Relaxed surfaces of Sb (R-3m)

Miller indices refer to the conventional cell with roughly a = 4.2 Å, c = 25.7 Å. A slab's termination, or an adsorbate's site, needn't be the most stable one. Unless it was free, the lattice is the bulk crystal's, which may come from another functional.

A (0001) slab (Sb8), relaxed in r2SCAN+D4:
8
Lattice="4.211 0 0 -2.1055 3.6468 0 0 0 28.448" pbc="T T F"
Sb 0 0 7.129
Sb 2.106 1.216 8.684
Sb 0 2.431 11.127
Sb 0 0 12.686
Sb 0 2.431 15.762
Sb 0 0 17.321
Sb 2.106 1.216 19.764
Sb 0 2.431 21.319

A (0001) slab (Sb8), relaxed in r2SCAN+D4:
8
Lattice="4.211 0 0 -2.1055 3.6468 0 0 0 29.0863" pbc="T T F"
Sb 0 0 7.05
Sb 2.106 1.216 8.626
Sb 0 0 11.767
Sb 2.106 1.216 13.326
Sb 0 2.431 15.76
Sb 0 0 17.319
Sb 0 2.431 20.461
Sb 0 0 22.037
